Relaxed surfaces of ZrGe (Fm-3m)

Miller indices refer to the conventional cell with roughly a = 5.4 Å. A slab's termination, or an adsorbate's site, needn't be the most stable one. Unless it was free, the lattice is the bulk crystal's, which may come from another functional.

A (100) slab (6 Ge and 6 Zr atoms), relaxed in PBEsol:
12
Lattice="3.8268 0 0 0 3.8268 0 0 0 28.5299" pbc="T T F"
Ge 1.913 1.913 7.319
Zr 0 0 7.631
Zr 1.913 1.913 10.176
Ge 0 0 10.255
Ge 1.913 1.913 12.867
Zr 0 0 12.951
Zr 1.913 1.913 15.579
Ge 0 0 15.662
Ge 1.913 1.913 18.275
Zr 0 0 18.353
Zr 1.913 1.913 20.899
Ge 0 0 21.211
